Relaxed structures: P41212 Ti5Si4(001) on P42/m PdS(100)

2 cells of Ti5Si4(001) on 2 of PdS(100), with [100] along [010]; the film is strained by −0.9% and −3.5% in the plane and +1.2% along its normal. The learned potential PET-MAD placed the film on the substrate, for up to three pairs of terminations. DFT then relaxed up to 6 Å on each side of the interface, with the rest of the substrate held and the rest of the film rigid, and the same atoms of each slab alone.

The interface (64 Pd, 64 S, 32 Si and 40 Ti atoms), relaxed in r2SCAN+rVV10:
200
Lattice="6.4478 0 0 0 13.2309 0 0 0 50.4" pbc="T T F"
Pd 0.445 0.19 6.992
Pd 0.434 6.421 6.996
S 5.369 8.333 7.112
Pd 0.586 9.925 7.133
S 5.37 11.517 7.113
S 5.455 2.212 7.177
S 5.452 4.412 7.181
Pd 3.52 9.923 7.384
Pd 3.39 3.311 7.507
S 2 8.108 7.79
S 2 11.739 7.801
S 2.003 1.581 8.006
S 2.001 5.037 8.011
Pd 3.266 0.011 9.157
Pd 3.263 6.608 9.157
Pd 0.041 1.827 9.285
Pd 0.035 4.789 9.288
Pd 0.022 8.232 9.264
Pd 0.021 11.616 9.267
S 4.462 8.118 10.448
S 4.459 11.731 10.448
S 4.454 1.521 10.458
S 4.448 5.099 10.458
Pd 3.024 3.308 10.916
Pd 3.03 9.923 10.858
S 1.263 8.405 11.222
S 1.262 11.443 11.224
S 1.265 1.789 11.252
S 1.263 4.827 11.254
Pd 4.787 0 12.246
Pd 4.787 6.615 12.246
Pd 0 3.308 12.448
Pd 0 9.923 12.448
Pd 1.661 0 12.65
Pd 1.661 6.615 12.65
S 5.201 1.793 13.688
S 5.201 4.823 13.688
S 5.201 8.408 13.688
S 5.201 11.438 13.688
Pd 3.426 3.308 14.011
Pd 3.426 9.923 14.011
S 1.984 1.515 14.425
S 1.984 5.1 14.425
S 1.984 8.13 14.425
S 1.984 11.716 14.425
Pd 3.224 0 15.672
Pd 0 1.654 15.672
Pd 0 4.962 15.672
Pd 3.224 6.615 15.672
Pd 0 8.269 15.672
Pd 0 11.577 15.672
S 4.464 1.515 16.919
S 4.464 5.1 16.919
S 4.464 8.13 16.919
S 4.464 11.716 16.919
Pd 3.022 3.308 17.333
Pd 3.022 9.923 17.333
S 1.247 1.793 17.656
S 1.247 4.823 17.656
S 1.247 8.408 17.656
S 1.247 11.438 17.656
Pd 4.787 0 18.694
Pd 4.787 6.615 18.694
Pd 0 3.308 18.896
Pd 0 9.923 18.896
Pd 1.661 0 19.098
Pd 1.661 6.615 19.098
S 5.201 1.793 20.136
S 5.201 4.823 20.136
S 5.201 8.408 20.136
S 5.201 11.438 20.136
Pd 3.426 3.308 20.459
Pd 3.426 9.923 20.459
S 1.984 1.515 20.873
S 1.984 5.1 20.873
S 1.984 8.13 20.873
S 1.984 11.716 20.873
Pd 3.224 0 22.12
Pd 0 1.654 22.12
Pd 0 4.962 22.12
Pd 3.224 6.615 22.12
Pd 0 8.269 22.12
Pd 0 11.577 22.12
S 4.464 1.515 23.367
S 4.464 5.1 23.367
S 4.464 8.13 23.367
S 4.464 11.716 23.367
Pd 3.022 3.308 23.78
Pd 3.022 9.923 23.78
S 1.247 1.793 24.103
S 1.247 4.823 24.103
S 1.247 8.408 24.103
S 1.247 11.438 24.103
Pd 4.787 0 25.142
Pd 4.787 6.615 25.142
Pd 0 3.308 25.344
Pd 0 9.923 25.344
Pd 1.661 0 25.546
Pd 1.661 6.615 25.546
S 5.179 8.421 26.546
S 5.205 1.792 26.552
S 5.236 4.843 26.605
S 5.185 11.441 26.598
Pd 3.46 3.326 26.901
Pd 3.401 9.933 26.885
S 1.954 1.544 27.284
S 2.037 5.103 27.338
S 1.936 8.151 27.3
S 1.91 11.668 27.324
Pd 6.382 8.262 28.543
Pd 3.104 13.211 28.538
Pd 6.402 1.579 28.56
Pd 0.052 4.975 28.59
Pd 3.175 6.696 28.583
Pd 6.382 11.469 28.626
S 4.358 1.568 29.592
S 4.388 8.376 29.67
S 4.603 5.404 29.841
S 4.432 11.827 29.851
Pd 2.655 3.153 29.976
Pd 2.772 9.957 30.071
S 1.092 7.782 30.729
S 1.153 1.075 30.763
S 1.132 4.65 30.834
S 1.001 11.239 30.833
Pd 5.227 3.371 30.917
Ti 5.334 0.516 31.416
Ti 5.316 7.154 31.42
Pd 3.32 5.116 32.015
Pd 3.369 11.717 32.056
Ti 1.059 2.815 32.347
Ti 0.999 9.459 32.368
Si 3.052 0.859 32.525
Si 3.04 7.49 32.523
Si 5.613 4.718 32.906
Si 5.617 11.305 32.873
Ti 1.071 6.145 33.105
Ti 1.065 12.752 33.092
Ti 4.234 9.398 33.324
Ti 4.236 2.766 33.357
Si 6.139 8.018 34.031
Si 6.165 1.399 34.057
Si 2.344 4.148 34.088
Si 2.34 10.762 34.086
Ti 4.277 6.123 34.552
Ti 4.292 12.734 34.551
Ti 2.158 1.654 34.834
Ti 2.147 8.277 34.822
Ti 0.028 3.791 35.257
Ti 0.033 10.411 35.279
Si 1.949 5.835 35.64
Si 1.954 12.448 35.635
Si 4.579 1.872 35.795
Si 4.573 8.492 35.775
Ti 0.039 0.486 36.43
Ti 3.226 3.792 36.392
Ti 0.03 7.102 36.418
Ti 3.226 10.407 36.388
Si 5.158 5.172 36.998
Si 5.155 11.791 37.002
Si 1.311 2.482 37.147
Si 1.31 9.098 37.145
Ti 3.255 0.526 37.54
Ti 3.255 7.141 37.54
Ti 1.127 4.965 37.931
Ti 1.127 11.581 37.931
Ti 5.467 2.833 38.335
Ti 5.467 9.448 38.335
Si 3.545 4.78 38.698
Si 3.545 11.396 38.698
Si 0.947 0.857 38.864
Si 0.947 7.472 38.864
Ti 5.518 6.078 39.422
Ti 5.518 12.693 39.422
Ti 2.303 2.818 39.463
Ti 2.303 9.434 39.463
Si 4.192 1.447 40.096
Si 4.192 8.063 40.096
Si 0.303 4.109 40.212
Si 0.303 10.725 40.212
Ti 2.269 6.055 40.547
Ti 2.269 12.671 40.547
Ti 4.353 3.933 40.996
Ti 4.353 10.549 40.996
Ti 0.015 1.778 41.512
Ti 0.015 8.393 41.512
Si 1.917 3.689 41.834
Si 4.603 6.441 41.771
Si 1.917 10.304 41.834
Si 4.603 13.056 41.771
Ti 3.28 1.787 42.514
Ti 3.28 8.403 42.514
Ti 6.436 5.053 42.579
Ti 6.436 11.668 42.579
Si 1.477 0.279 43.082
Si 1.477 6.895 43.082
Ti 3.256 5.085 43.36
Ti 3.256 11.701 43.36
Si 5.035 3.231 43.46
Si 5.035 9.847 43.46

The strained slab of P41212 Ti5Si4(001) alone (32 Si and 40 Ti atoms), relaxed in r2SCAN+rVV10:
72
Lattice="6.4478 0 0 0 13.2309 0 0 0 25.6" pbc="T T F"
Ti 5.345 0.544 6.997
Ti 5.345 7.159 6.997
Si 2.891 0.989 7.429
Si 2.892 7.604 7.429
Ti 0.947 2.746 7.617
Ti 0.947 9.361 7.617
Si 5.681 4.69 7.722
Si 5.681 11.305 7.722
Ti 1.079 6.193 8.375
Ti 1.079 12.808 8.375
Ti 4.263 2.837 8.46
Ti 4.263 9.453 8.46
Si 2.33 4.163 9.136
Si 2.33 10.778 9.136
Si 6.13 1.395 9.227
Si 6.13 8.01 9.227
Ti 4.254 6.137 9.428
Ti 4.254 12.753 9.428
Ti 2.145 1.669 9.961
Ti 2.144 8.285 9.961
Ti 0.037 3.784 10.406
Ti 0.037 10.399 10.406
Si 1.979 5.819 10.759
Si 1.979 12.435 10.758
Si 4.56 1.845 10.905
Si 4.56 8.46 10.905
Ti 3.23 3.78 11.488
Ti 3.23 10.395 11.488
Ti 0.043 0.47 11.56
Ti 0.043 7.085 11.56
Si 5.152 5.159 12.114
Si 5.152 11.774 12.114
Si 1.316 2.473 12.271
Si 1.316 9.089 12.271
Ti 3.254 0.513 12.662
Ti 3.254 7.128 12.662
Ti 1.126 4.952 13.053
Ti 1.126 11.568 13.053
Ti 5.466 2.82 13.457
Ti 5.466 9.435 13.457
Si 3.544 4.767 13.82
Si 3.544 11.382 13.82
Si 0.946 0.843 13.986
Si 0.946 7.459 13.986
Ti 5.517 6.064 14.544
Ti 5.517 12.68 14.544
Ti 2.302 2.805 14.585
Ti 2.302 9.42 14.585
Si 4.191 1.434 15.218
Si 4.191 8.049 15.218
Si 0.302 4.096 15.334
Si 0.302 10.712 15.334
Ti 2.268 6.042 15.669
Ti 2.268 12.657 15.669
Ti 4.352 3.92 16.118
Ti 4.352 10.535 16.118
Ti 0.014 1.765 16.634
Ti 0.014 8.38 16.634
Si 4.602 6.428 16.893
Si 4.602 13.043 16.893
Si 1.916 3.676 16.956
Si 1.916 10.291 16.956
Ti 3.279 1.774 17.636
Ti 3.279 8.389 17.636
Ti 6.434 5.04 17.701
Ti 6.434 11.655 17.701
Si 1.476 0.266 18.203
Si 1.476 6.881 18.203
Ti 3.255 5.072 18.482
Ti 3.255 11.688 18.482
Si 5.034 3.218 18.582
Si 5.034 9.834 18.582

The interface (64 Pd, 64 S, 32 Si and 40 Ti atoms), relaxed in r2SCAN+rVV10:
200
Lattice="6.4478 0 0 0 13.2309 0 0 0 50.4" pbc="T T F"
Pd 0.445 0.19 6.933
Pd 0.434 6.421 6.937
S 5.455 2.212 7.118
S 5.452 4.412 7.122
S 5.369 8.333 7.053
Pd 0.586 9.925 7.074
S 5.37 11.517 7.054
Pd 3.52 9.923 7.325
Pd 3.39 3.311 7.448
S 2 8.108 7.731
S 2 11.739 7.742
S 2.003 1.581 7.947
S 2.001 5.037 7.952
Pd 3.266 0.011 9.098
Pd 3.263 6.608 9.098
Pd 0.041 1.827 9.226
Pd 0.035 4.789 9.229
Pd 0.022 8.232 9.205
Pd 0.021 11.616 9.208
S 4.454 1.521 10.399
S 4.448 5.099 10.399
S 4.462 8.118 10.389
S 4.459 11.731 10.389
Pd 3.03 9.923 10.799
Pd 3.024 3.308 10.857
S 1.265 1.789 11.193
S 1.263 4.827 11.195
S 1.263 8.405 11.163
S 1.262 11.443 11.165
Pd 4.787 0 12.187
Pd 4.787 6.615 12.187
Pd 0 3.308 12.389
Pd 0 9.923 12.389
Pd 1.661 0 12.591
Pd 1.661 6.615 12.591
S 5.201 1.793 13.629
S 5.201 4.823 13.629
S 5.201 8.408 13.629
S 5.201 11.438 13.629
Pd 3.426 3.308 13.952
Pd 3.426 9.923 13.952
S 1.984 1.515 14.366
S 1.984 5.1 14.366
S 1.984 8.13 14.366
S 1.984 11.716 14.366
Pd 3.224 0 15.613
Pd 0 1.654 15.613
Pd 0 4.962 15.613
Pd 3.224 6.615 15.613
Pd 0 8.269 15.613
Pd 0 11.577 15.613
S 4.464 1.515 16.86
S 4.464 5.1 16.86
S 4.464 8.13 16.86
S 4.464 11.716 16.86
Pd 3.022 3.308 17.274
Pd 3.022 9.923 17.274
S 1.247 1.793 17.597
S 1.247 4.823 17.597
S 1.247 8.408 17.597
S 1.247 11.438 17.597
Pd 4.787 0 18.635
Pd 4.787 6.615 18.635
Pd 0 3.308 18.837
Pd 0 9.923 18.837
Pd 1.661 0 19.039
Pd 1.661 6.615 19.039
S 5.201 1.793 20.077
S 5.201 4.823 20.077
S 5.201 8.408 20.077
S 5.201 11.438 20.077
Pd 3.426 3.308 20.4
Pd 3.426 9.923 20.4
S 1.984 1.515 20.814
S 1.984 5.1 20.814
S 1.984 8.13 20.814
S 1.984 11.716 20.814
Pd 3.224 0 22.061
Pd 0 1.654 22.061
Pd 0 4.962 22.061
Pd 3.224 6.615 22.061
Pd 0 8.269 22.061
Pd 0 11.577 22.061
S 4.464 1.515 23.308
S 4.464 5.1 23.308
S 4.464 8.13 23.308
S 4.464 11.716 23.308
Pd 3.022 3.308 23.721
Pd 3.022 9.923 23.721
S 1.247 1.793 24.044
S 1.247 4.823 24.044
S 1.247 8.408 24.044
S 1.247 11.438 24.044
Pd 4.787 0 25.083
Pd 4.787 6.615 25.083
Pd 0 3.308 25.285
Pd 0 9.923 25.285
Pd 1.661 0 25.487
Pd 1.661 6.615 25.487
S 5.25 1.778 26.526
S 5.218 4.856 26.503
S 5.167 8.402 26.521
S 5.188 11.44 26.509
Pd 3.478 3.31 26.794
Pd 3.389 9.913 26.823
S 2.142 1.509 27.203
S 1.895 5.059 27.253
S 1.919 8.149 27.292
S 1.905 11.688 27.266
Pd 0.214 1.738 28.422
Pd 6.364 4.847 28.538
Pd 6.396 8.245 28.499
Pd 3.311 13.107 28.462
Pd 2.995 6.563 28.621
Pd 6.385 11.387 28.562
S 4.232 11.217 29.446
S 4.197 4.817 29.502
Pd 3.086 2.803 29.729
S 4.99 1.19 29.834
S 4.456 7.905 29.844
Pd 2.639 9.378 29.99
S 2.315 0.79 30.587
S 0.969 4.441 30.738
S 0.985 11.024 30.728
Pd 0.392 1.958 31.321
Pd 5.684 12.64 31.447
Pd 5.663 5.975 31.457
Si 3.941 10.819 31.642
Si 3.913 4.221 31.66
S 0.37 8.168 31.727
Ti 4.187 1.673 32.133
Ti 4.313 8.31 32.222
Ti 1.958 6.038 32.282
Ti 1.942 12.599 32.311
Ti 6.328 10.335 32.883
Ti 6.258 3.863 33.023
Si 1.84 1.947 33.219
Si 1.99 8.518 33.228
Si 4.412 12.47 33.437
Si 4.388 5.882 33.471
Ti 6.329 0.651 33.934
Ti 3.073 3.901 34.027
Ti 6.348 7.248 33.984
Ti 3.086 10.534 34.057
Si 4.967 2.494 34.725
Si 1.169 5.253 34.667
Si 4.989 9.129 34.735
Si 1.106 11.832 34.652
Ti 3.071 0.571 35.107
Ti 3.1 7.179 35.198
Ti 0.965 2.75 35.522
Ti 0.995 9.35 35.51
Ti 5.302 4.876 35.933
Ti 5.299 11.494 35.936
Si 0.798 0.276 36.313
Si 0.804 6.888 36.341
Si 3.391 2.925 36.438
Si 3.408 9.552 36.463
Ti 2.068 4.854 37.04
Ti 2.061 11.475 37.025
Ti 5.313 1.559 37.091
Ti 5.321 8.174 37.087
Si 3.98 6.245 37.671
Si 3.98 12.861 37.671
Si 0.137 3.571 37.83
Si 0.137 10.186 37.83
Ti 2.087 1.596 38.212
Ti 2.087 8.211 38.212
Ti 6.408 6.038 38.594
Ti 6.408 12.654 38.594
Ti 4.288 3.885 39.005
Ti 4.288 10.5 39.005
Si 2.384 5.834 39.365
Si 2.384 12.449 39.365
Si 6.204 1.936 39.513
Si 6.204 8.552 39.513
Ti 4.337 0.526 40.118
Ti 4.337 7.142 40.118
Ti 1.132 3.892 40.163
Ti 1.132 10.507 40.163
Si 3.022 2.509 40.794
Si 3.022 9.125 40.794
Si 5.592 5.175 40.903
Si 5.592 11.791 40.903
Ti 1.083 0.519 41.131
Ti 1.083 7.135 41.131
Ti 3.207 4.968 41.696
Ti 3.207 11.583 41.696
Ti 5.332 2.794 42.002
Ti 5.332 9.41 42.002
Si 3.283 0.848 42.521
Si 3.283 7.463 42.521
Si 0.799 4.915 42.6
Si 0.799 11.53 42.6
Ti 2.091 2.926 43.16
Ti 5.192 6.139 43.222
Ti 2.091 9.541 43.16
Ti 5.192 12.755 43.222
Si 0.351 1.297 43.537
Si 0.351 7.912 43.537

The strained slab of P41212 Ti5Si4(001) alone (32 Si and 40 Ti atoms), relaxed in r2SCAN+rVV10:
72
Lattice="6.4478 0 0 0 13.2309 0 0 0 25.6" pbc="T T F"
Si 3.95 4.37 6.849
Si 3.95 10.986 6.849
Ti 4.243 1.739 7.617
Ti 2.125 6.113 7.579
Ti 4.243 8.354 7.617
Ti 2.125 12.728 7.579
Si 1.808 1.948 8.248
Si 1.808 8.563 8.248
Ti 6.188 3.885 8.339
Ti 6.188 10.501 8.339
Si 4.48 5.902 8.557
Si 4.48 12.518 8.557
Ti 6.36 0.672 9.208
Ti 6.36 7.288 9.208
Ti 3.086 3.897 9.257
Ti 3.086 10.512 9.257
Si 1.197 5.283 9.857
Si 1.197 11.898 9.857
Si 4.975 2.501 9.979
Si 4.975 9.117 9.979
Ti 3.112 0.588 10.337
Ti 3.112 7.203 10.337
Ti 0.987 2.773 10.718
Ti 0.987 9.389 10.718
Ti 5.323 4.908 11.148
Ti 5.323 11.523 11.148
Si 0.828 0.304 11.545
Si 0.828 6.92 11.545
Si 3.406 2.948 11.684
Si 3.406 9.564 11.684
Ti 5.336 1.574 12.319
Ti 2.078 4.88 12.255
Ti 5.336 8.19 12.319
Ti 2.078 11.496 12.255
Si 3.997 6.264 12.892
Si 3.997 12.879 12.892
Si 0.154 3.589 13.052
Si 0.154 10.205 13.052
Ti 2.104 1.614 13.433
Ti 2.104 8.23 13.433
Ti 6.425 6.057 13.815
Ti 6.425 12.672 13.815
Ti 4.306 3.904 14.226
Ti 4.306 10.519 14.226
Si 2.402 5.852 14.586
Si 2.402 12.468 14.586
Si 6.221 1.955 14.734
Si 6.221 8.57 14.734
Ti 4.355 0.545 15.339
Ti 4.355 7.16 15.339
Ti 1.15 3.91 15.385
Ti 1.15 10.526 15.385
Si 3.039 2.528 16.015
Si 3.039 9.143 16.015
Si 5.609 5.194 16.124
Si 5.609 11.809 16.124
Ti 1.101 0.538 16.352
Ti 1.101 7.153 16.352
Ti 3.224 4.987 16.917
Ti 3.224 11.602 16.917
Ti 5.349 2.813 17.223
Ti 5.349 9.428 17.223
Si 3.301 0.867 17.742
Si 3.301 7.482 17.742
Si 0.816 4.933 17.822
Si 0.816 11.549 17.822
Ti 2.109 2.945 18.381
Ti 5.21 6.158 18.443
Ti 2.109 9.56 18.381
Ti 5.21 12.773 18.443
Si 0.368 1.315 18.758
Si 0.368 7.931 18.758

The interface (64 Pd, 64 S, 32 Si and 40 Ti atoms), relaxed in r2SCAN+rVV10:
200
Lattice="6.4478 0 0 0 13.2309 0 0 0 50.4" pbc="T T F"
Pd 0.445 0.19 6.817
Pd 0.434 6.421 6.82
S 5.369 8.333 6.936
S 5.37 11.517 6.938
S 5.455 2.212 7.001
S 5.452 4.412 7.005
Pd 0.586 9.925 6.958
Pd 3.52 9.923 7.208
Pd 3.39 3.311 7.332
S 2 8.108 7.614
S 2 11.739 7.625
S 2.003 1.581 7.83
S 2.001 5.037 7.836
Pd 3.266 0.011 8.982
Pd 3.263 6.608 8.982
Pd 0.041 1.827 9.109
Pd 0.035 4.789 9.113
Pd 0.022 8.232 9.089
Pd 0.021 11.616 9.091
S 4.454 1.521 10.283
S 4.448 5.099 10.283
S 4.462 8.118 10.273
S 4.459 11.731 10.272
Pd 3.024 3.308 10.74
Pd 3.03 9.923 10.682
S 1.263 8.405 11.046
S 1.262 11.443 11.048
S 1.265 1.789 11.077
S 1.263 4.827 11.078
Pd 4.787 0 12.071
Pd 4.787 6.615 12.071
Pd 0 3.308 12.273
Pd 0 9.923 12.273
Pd 1.661 0 12.475
Pd 1.661 6.615 12.475
S 5.201 1.793 13.513
S 5.201 4.823 13.513
S 5.201 8.408 13.513
S 5.201 11.438 13.513
Pd 3.426 3.308 13.836
Pd 3.426 9.923 13.836
S 1.984 1.515 14.249
S 1.984 5.1 14.249
S 1.984 8.13 14.249
S 1.984 11.716 14.249
Pd 3.224 0 15.497
Pd 0 1.654 15.497
Pd 0 4.962 15.497
Pd 3.224 6.615 15.497
Pd 0 8.269 15.497
Pd 0 11.577 15.497
S 4.464 1.515 16.744
S 4.464 5.1 16.744
S 4.464 8.13 16.744
S 4.464 11.716 16.744
Pd 3.022 3.308 17.157
Pd 3.022 9.923 17.157
S 1.247 1.793 17.48
S 1.247 4.823 17.48
S 1.247 8.408 17.48
S 1.247 11.438 17.48
Pd 4.787 0 18.518
Pd 4.787 6.615 18.518
Pd 0 3.308 18.72
Pd 0 9.923 18.72
Pd 1.661 0 18.922
Pd 1.661 6.615 18.922
S 5.201 1.793 19.961
S 5.201 4.823 19.961
S 5.201 8.408 19.961
S 5.201 11.438 19.961
Pd 3.426 3.308 20.284
Pd 3.426 9.923 20.284
S 1.984 1.515 20.697
S 1.984 5.1 20.697
S 1.984 8.13 20.697
S 1.984 11.716 20.697
Pd 3.224 0 21.944
Pd 0 1.654 21.944
Pd 0 4.962 21.944
Pd 3.224 6.615 21.944
Pd 0 8.269 21.944
Pd 0 11.577 21.944
S 4.464 1.515 23.192
S 4.464 5.1 23.192
S 4.464 8.13 23.192
S 4.464 11.716 23.192
Pd 3.022 3.308 23.605
Pd 3.022 9.923 23.605
S 1.247 1.793 23.928
S 1.247 4.823 23.928
S 1.247 8.408 23.928
S 1.247 11.438 23.928
Pd 4.787 0 24.966
Pd 4.787 6.615 24.966
Pd 0 3.308 25.168
Pd 0 9.923 25.168
Pd 1.661 0 25.37
Pd 1.661 6.615 25.37
S 5.191 1.809 26.373
S 5.17 4.83 26.41
S 5.224 8.416 26.371
S 5.212 11.467 26.445
Pd 3.405 3.31 26.726
Pd 3.456 9.935 26.701
S 2.027 1.487 27.099
S 2.075 8.14 27.074
S 1.891 5.077 27.188
S 1.907 11.657 27.176
Pd 0.022 1.615 28.309
Pd 0.11 8.351 28.267
Pd 6.33 4.913 28.441
Pd 3.22 6.578 28.365
Pd 3.19 13.142 28.396
Pd 6.392 11.448 28.5
S 4.646 8.126 29.431
S 4.511 1.477 29.482
S 4.238 5.023 29.737
S 4.25 11.579 29.745
Pd 2.93 3.126 30.052
Pd 2.974 9.638 30.118
S 1.451 1.262 30.194
S 0.939 4.754 30.51
S 1.014 11.041 30.598
S 1.922 7.636 30.716
Pd 4.871 0.878 31.741
Pd 4.889 7.564 31.714
Pd 0.476 2.865 31.797
Ti 2.834 5.358 31.808
Ti 2.932 11.799 31.831
Si 0.768 0.503 32.154
Si 0.624 7.324 32.345
Si 4.535 3.305 32.495
Si 4.55 9.877 32.542
Ti 6.108 11.659 32.725
Ti 6.033 5.17 32.809
Ti 2.69 8.456 33.009
Ti 2.741 1.824 33.079
Si 4.058 6.508 33.728
Si 4.108 13.063 33.712
Si 1.493 3.875 33.804
Si 1.504 10.47 33.818
Ti 5.952 1.917 34.275
Ti 5.945 8.586 34.283
Ti 1.651 6.343 34.494
Ti 1.681 12.96 34.451
Ti 3.778 4.173 34.974
Ti 3.773 10.805 35.018
Si 5.722 6.138 35.314
Si 5.758 12.726 35.296
Si 1.857 2.212 35.482
Si 1.865 8.835 35.495
Ti 3.755 0.811 36.041
Ti 0.51 4.177 36.121
Ti 3.734 7.434 36.071
Ti 0.524 10.784 36.144
Si 5.071 2.792 36.705
Si 5.074 9.407 36.706
Si 2.47 5.483 36.837
Si 2.47 12.116 36.839
Ti 0.547 0.83 37.21
Ti 0.549 7.453 37.217
Ti 4.903 5.301 37.625
Ti 4.903 11.916 37.625
Ti 2.776 3.125 38.017
Ti 2.776 9.741 38.017
Si 4.712 1.159 38.396
Si 4.712 7.774 38.396
Si 0.88 5.091 38.561
Si 0.88 11.707 38.561
Ti 5.974 3.179 39.094
Ti 5.974 9.794 39.094
Ti 2.793 6.488 39.173
Ti 2.793 13.104 39.173
Si 1.455 1.794 39.755
Si 1.455 8.409 39.755
Si 4.043 4.442 39.901
Si 4.043 11.057 39.901
Ti 5.981 6.447 40.264
Ti 5.981 13.063 40.264
Ti 3.866 1.985 40.7
Ti 3.866 8.6 40.7
Ti 1.761 4.122 41.18
Ti 1.761 10.737 41.18
Si 6.317 2.241 41.428
Si 6.317 8.857 41.428
Si 3.677 6.109 41.533
Si 3.677 12.724 41.533
Ti 1.756 0.835 42.202
Ti 1.756 7.45 42.202
Ti 4.95 4.087 42.256
Ti 4.95 10.702 42.256
Si 0.336 5.567 42.884
Si 0.336 12.182 42.884
Ti 5.064 0.903 43.06
Ti 5.064 7.519 43.06
Si 3.115 2.68 43.194
Si 3.115 9.295 43.194
Ti 0.657 3.095 43.656
Ti 0.657 9.71 43.656

The strained slab of P41212 Ti5Si4(001) alone (32 Si and 40 Ti atoms), relaxed in r2SCAN+rVV10:
72
Lattice="6.4478 0 0 0 13.2309 0 0 0 25.6" pbc="T T F"
Si 1.007 0.394 6.928
Si 1.007 7.009 6.928
Ti 2.789 5.153 7.08
Ti 2.789 11.769 7.08
Si 4.569 3.34 7.347
Si 4.569 9.955 7.347
Ti 2.765 1.813 7.917
Ti 6.093 5.169 7.853
Ti 2.765 8.429 7.917
Ti 6.093 11.784 7.853
Si 4.156 6.541 8.609
Si 4.156 13.156 8.609
Si 1.466 3.782 8.702
Si 1.466 10.397 8.702
Ti 6.063 1.837 8.908
Ti 6.063 8.453 8.908
Ti 1.719 6.297 9.45
Ti 1.719 12.913 9.45
Ti 3.775 4.199 9.933
Ti 3.775 10.814 9.933
Si 5.76 6.129 10.237
Si 5.76 12.744 10.237
Si 1.871 2.179 10.358
Si 1.871 8.794 10.358
Ti 3.763 0.81 10.988
Ti 0.543 4.162 11.037
Ti 3.763 7.425 10.988
Ti 0.543 10.778 11.037
Si 5.106 2.775 11.597
Si 5.106 9.391 11.597
Si 2.501 5.475 11.771
Si 2.501 12.09 11.771
Ti 0.588 0.815 12.12
Ti 0.588 7.431 12.12
Ti 4.935 5.285 12.547
Ti 4.935 11.901 12.547
Ti 2.807 3.11 12.939
Ti 2.807 9.726 12.939
Si 4.743 1.144 13.318
Si 4.743 7.759 13.318
Si 0.912 5.076 13.483
Si 0.912 11.691 13.483
Ti 6.006 3.163 14.016
Ti 6.006 9.779 14.016
Ti 2.824 6.473 14.096
Ti 2.824 13.088 14.096
Si 1.486 1.779 14.677
Si 1.486 8.394 14.677
Si 4.074 4.427 14.823
Si 4.074 11.042 14.823
Ti 6.013 6.432 15.187
Ti 6.013 13.048 15.187
Ti 3.897 1.969 15.622
Ti 3.897 8.585 15.622
Ti 1.793 4.107 16.102
Ti 1.793 10.722 16.102
Si 6.348 2.226 16.35
Si 6.348 8.841 16.35
Si 3.709 6.094 16.455
Si 3.709 12.709 16.455
Ti 1.787 0.82 17.124
Ti 1.787 7.435 17.124
Ti 4.982 4.072 17.178
Ti 4.982 10.687 17.178
Si 0.367 5.551 17.806
Si 0.367 12.167 17.806
Ti 5.096 0.888 17.982
Ti 5.096 7.503 17.982
Si 3.146 2.665 18.116
Si 3.146 9.28 18.116
Ti 0.688 3.079 18.578
Ti 0.688 9.695 18.578
